Relaxed structures: Cu3Au(111) on Ta2C(0001) (anti-CdI2 structure)

The metal film is strained to fit the substrate, and the learned potential PET-MAD placed it. DFT then relaxed the substrate's upper half and the film's two nearest planes, with the rest of the film rigid.

The strained film alone (24 Au and 72 Cu atoms), relaxed in r2SCAN+rVV10:
96
Lattice="-4.6542 2.6871 0 -10.8599 -24.1841 0 0 0 27.2497" pbc="T T F"
Au -10.953 -15.956 15.137
Au -6.34 -13.657 15.071
Cu -11.088 -13.465 15.136
Cu -8.663 -12.354 15.104
Cu -6.339 -11.17 15.102
Au -8.476 -7.414 15.137
Au -10.701 -21.109 15.188
Cu -8.631 -17.267 15.221
Cu -8.672 -14.79 15.238
Cu -6.172 -8.729 15.245
Cu -6.11 -6.241 15.244
Au -3.867 -4.881 15.187
Au -4.153 0.463 15.192
Cu -12.823 -22.462 15.284
Cu -15.207 -21.057 15.295
Cu -13.023 -19.719 15.285
Cu -10.896 -18.516 15.272
Cu -13.155 -17.182 15.297
Cu -8.557 -9.956 15.315
Cu -6.157 -3.467 15.257
Cu -3.995 -2.196 15.309
Cu -6.276 -0.942 15.273
Cu -1.804 -0.82 15.287
Cu -3.844 -7.505 15.396
Cu -7.849 -11.635 17.333
Cu -11.273 -22.431 17.392
Au -13.595 -21.09 17.408
Cu -11.483 -19.774 17.405
Cu -13.831 -18.422 17.407
Au -9.379 -18.436 17.408
Cu -11.702 -17.087 17.396
Cu -9.602 -15.748 17.387
Cu -11.922 -14.431 17.381
Cu -7.514 -14.339 17.398
Au -9.859 -13.053 17.374
Cu -10.167 -10.238 17.408
Au -5.843 -10.248 17.415
Cu -8.121 -8.852 17.442
Cu -6.085 -7.552 17.402
Au -6.429 -4.875 17.399
Cu -4.342 -3.575 17.407
Cu -6.68 -2.214 17.409
Au -2.273 -2.24 17.396
Cu -4.603 -0.889 17.396
Cu -2.523 0.425 17.415
Cu -4.828 1.76 17.402
Cu -8.404 -6.287 17.453
Cu -4.082 -6.185 17.451
Cu -12.039 -21.111 19.544
Cu -14.366 -19.767 19.544
Cu -9.97 -19.767 19.544
Au -12.298 -18.424 19.545
Cu -10.229 -17.08 19.544
Cu -12.556 -15.736 19.544
Au -8.16 -15.736 19.545
Cu -10.488 -14.393 19.544
Cu -8.419 -13.049 19.544
Cu -10.746 -11.706 19.544
Cu -6.35 -11.706 19.544
Au -8.678 -10.362 19.545
Cu -6.609 -9.019 19.544
Cu -8.936 -7.675 19.544
Au -4.541 -7.675 19.545
Cu -6.868 -6.332 19.544
Cu -4.799 -4.988 19.544
Cu -7.126 -3.644 19.544
Cu -2.731 -3.644 19.544
Au -5.058 -2.301 19.545
Cu -2.989 -0.957 19.544
Cu -5.316 0.386 19.544
Au -0.921 0.386 19.545
Cu -3.248 1.73 19.544
Cu -12.642 -22.454 21.69
Cu -14.97 -21.111 21.69
Au -10.574 -21.111 21.69
Cu -12.901 -19.767 21.69
Cu -10.832 -18.424 21.69
Cu -13.159 -17.08 21.69
Cu -8.764 -17.08 21.69
Au -11.091 -15.736 21.69
Cu -9.022 -14.393 21.69
Cu -11.35 -13.049 21.69
Au -6.954 -13.049 21.69
Cu -9.281 -11.706 21.69
Cu -7.212 -10.362 21.69
Cu -9.54 -9.019 21.69
Cu -5.144 -9.019 21.69
Au -7.471 -7.675 21.69
Cu -5.402 -6.332 21.69
Cu -7.73 -4.988 21.69
Au -3.334 -4.988 21.69
Cu -5.661 -3.644 21.69
Cu -3.592 -2.301 21.69
Cu -5.92 -0.957 21.69
Cu -1.524 -0.957 21.69
Au -3.851 0.386 21.69

The substrate's slab alone (34 C and 68 Ta atoms), relaxed in r2SCAN+rVV10:
102
Lattice="-4.6542 2.6871 0 -10.8599 -24.1841 0 0 0 27.2497" pbc="T T F"
Ta -13.961 -20.602 5.5
Ta -10.858 -20.602 5.5
Ta -12.41 -17.915 5.5
Ta -9.307 -17.915 5.5
Ta -10.858 -15.228 5.5
Ta -7.756 -15.228 5.5
Ta -9.307 -12.541 5.5
Ta -6.204 -12.541 5.5
Ta -7.756 -9.854 5.5
Ta -4.653 -9.854 5.5
Ta -6.204 -7.166 5.5
Ta -7.756 -4.479 5.5
Ta -4.653 -4.479 5.5
Ta -6.204 -1.792 5.5
Ta -3.101 -1.792 5.5
Ta -4.653 0.895 5.5
Ta -1.55 0.895 5.5
C -12.411 -21.497 6.71
C -13.962 -18.81 6.71
C -10.859 -18.81 6.71
C -12.411 -16.123 6.71
C -9.308 -16.123 6.71
C -10.859 -13.436 6.71
C -7.756 -13.436 6.71
C -9.308 -10.749 6.71
C -6.205 -10.749 6.71
C -7.756 -8.062 6.71
C -4.653 -8.062 6.71
C -6.205 -5.375 6.71
C -3.102 -5.375 6.71
C -4.653 -2.687 6.71
C -1.551 -2.688 6.71
C -3.102 0 6.71
C -4.654 2.687 6.71
Ta -10.86 -22.393 7.956
Ta -12.411 -19.706 7.956
Ta -9.308 -19.706 7.956
Ta -10.86 -17.018 7.956
Ta -7.757 -17.018 7.956
Ta -9.308 -14.331 7.956
Ta -10.86 -11.644 7.956
Ta -7.757 -11.644 7.956
Ta -9.308 -8.957 7.956
Ta -6.206 -8.957 7.956
Ta -7.757 -6.27 7.956
Ta -4.654 -6.27 7.956
Ta -6.206 -3.583 7.956
Ta -3.103 -3.583 7.956
Ta -4.654 -0.896 7.956
Ta -1.551 -0.896 7.956
Ta -3.103 1.791 7.956
Ta -13.961 -20.599 10.43
Ta -10.858 -20.599 10.43
Ta -12.41 -17.912 10.43
Ta -9.307 -17.912 10.43
Ta -10.858 -15.225 10.43
Ta -7.755 -15.225 10.43
Ta -9.307 -12.538 10.43
Ta -6.204 -12.538 10.43
Ta -7.755 -9.851 10.43
Ta -4.653 -9.851 10.43
Ta -6.204 -7.163 10.43
Ta -7.755 -4.476 10.43
Ta -4.653 -4.476 10.43
Ta -6.204 -1.789 10.43
Ta -3.101 -1.789 10.43
Ta -4.653 0.898 10.43
Ta -1.55 0.898 10.43
C -15.512 -21.494 11.673
C -12.409 -21.494 11.673
C -13.96 -18.807 11.673
C -10.857 -18.807 11.673
C -12.409 -16.12 11.673
C -9.306 -16.12 11.673
C -10.857 -13.433 11.673
C -7.755 -13.433 11.673
C -9.306 -10.746 11.673
C -6.203 -10.746 11.673
C -7.755 -8.059 11.673
C -4.652 -8.059 11.673
C -6.203 -5.372 11.673
C -3.1 -5.372 11.673
C -4.652 -2.685 11.673
C -1.549 -2.685 11.673
C -3.1 0.003 11.673
Ta -13.96 -22.389 12.884
Ta -10.858 -22.39 12.884
Ta -12.409 -19.702 12.884
Ta -9.306 -19.702 12.884
Ta -10.858 -17.015 12.884
Ta -7.755 -17.015 12.884
Ta -9.306 -14.328 12.884
Ta -10.858 -11.641 12.884
Ta -7.755 -11.641 12.884
Ta -9.306 -8.954 12.884
Ta -6.203 -8.954 12.884
Ta -7.755 -6.267 12.884
Ta -4.652 -6.267 12.884
Ta -6.203 -3.58 12.884
Ta -3.101 -3.58 12.884
Ta -4.652 -0.893 12.884
Ta -1.549 -0.893 12.884

The strained film alone (24 Au and 72 Cu atoms), relaxed in r2SCAN+rVV10:
96
Lattice="-4.6542 2.6871 0 -10.8599 -24.1841 0 0 0 27.2497" pbc="T T F"
Au -10.925 -19.727 15.087
Au -11.442 -14.353 15.087
Au -7.305 -11.666 15.087
Au -7.822 -6.292 15.087
Au -3.685 -3.605 15.087
Au -4.202 1.77 15.087
Cu -10.684 -22.414 15.178
Cu -12.928 -21.173 15.173
Cu -8.79 -18.486 15.173
Cu -13.242 -18.354 15.184
Cu -11.201 -17.039 15.178
Cu -9.105 -15.667 15.184
Cu -7.064 -14.352 15.178
Cu -9.308 -13.112 15.173
Cu -5.17 -10.425 15.173
Cu -9.622 -10.293 15.184
Cu -7.581 -8.978 15.178
Cu -5.485 -7.606 15.184
Cu -3.444 -6.291 15.178
Cu -5.688 -5.051 15.173
Cu -1.551 -2.363 15.173
Cu -6.002 -2.231 15.184
Cu -3.961 -0.917 15.178
Cu -1.865 0.456 15.184
Cu -11.184 -23.859 17.282
Cu -13.526 -22.508 17.291
Cu -11.444 -21.159 17.281
Au -13.771 -19.827 17.283
Cu -9.389 -19.82 17.291
Cu -11.701 -18.485 17.282
Au -9.633 -17.14 17.283
Cu -11.961 -15.785 17.281
Cu -7.564 -15.798 17.282
Cu -9.906 -14.446 17.291
Cu -7.824 -13.098 17.281
Au -10.151 -11.766 17.283
Cu -5.769 -11.759 17.291
Cu -8.081 -10.424 17.282
Au -6.013 -9.079 17.283
Cu -8.341 -7.723 17.281
Cu -3.944 -7.737 17.282
Cu -6.286 -6.385 17.291
Cu -4.204 -5.036 17.281
Au -6.531 -3.704 17.283
Cu -2.149 -3.698 17.291
Cu -4.461 -2.362 17.282
Au -2.394 -1.017 17.283
Cu -4.721 0.338 17.281
Au -11.974 -22.576 19.419
Cu -14.301 -21.232 19.418
Cu -9.905 -21.232 19.418
Cu -12.232 -19.889 19.418
Cu -10.164 -18.545 19.418
Au -12.491 -17.202 19.419
Cu -8.095 -17.202 19.418
Cu -10.422 -15.858 19.418
Au -8.354 -14.515 19.419
Cu -10.681 -13.171 19.418
Cu -6.285 -13.171 19.418
Cu -8.612 -11.827 19.418
Cu -6.544 -10.484 19.418
Au -8.871 -9.14 19.419
Cu -4.475 -9.14 19.418
Cu -6.802 -7.797 19.418
Au -4.734 -6.453 19.419
Cu -7.061 -5.11 19.418
Cu -2.665 -5.11 19.418
Cu -4.992 -3.766 19.418
Cu -2.924 -2.423 19.418
Au -5.251 -1.079 19.419
Cu -0.855 -1.079 19.418
Cu -3.182 0.265 19.418
Cu -10.509 -22.576 21.564
Cu -12.836 -21.232 21.564
Au -10.767 -19.889 21.564
Cu -13.094 -18.545 21.564
Cu -8.698 -18.545 21.564
Cu -11.026 -17.202 21.564
Cu -8.957 -15.858 21.564
Au -11.284 -14.515 21.564
Cu -6.889 -14.515 21.564
Cu -9.216 -13.171 21.564
Au -7.147 -11.827 21.564
Cu -9.474 -10.484 21.564
Cu -5.079 -10.484 21.564
Cu -7.406 -9.14 21.564
Cu -5.337 -7.797 21.564
Au -7.664 -6.453 21.564
Cu -3.269 -6.453 21.564
Cu -5.596 -5.11 21.564
Au -3.527 -3.766 21.564
Cu -5.854 -2.423 21.564
Cu -1.459 -2.423 21.564
Cu -3.786 -1.079 21.564
Cu -1.717 0.265 21.564
Au -4.044 1.608 21.564
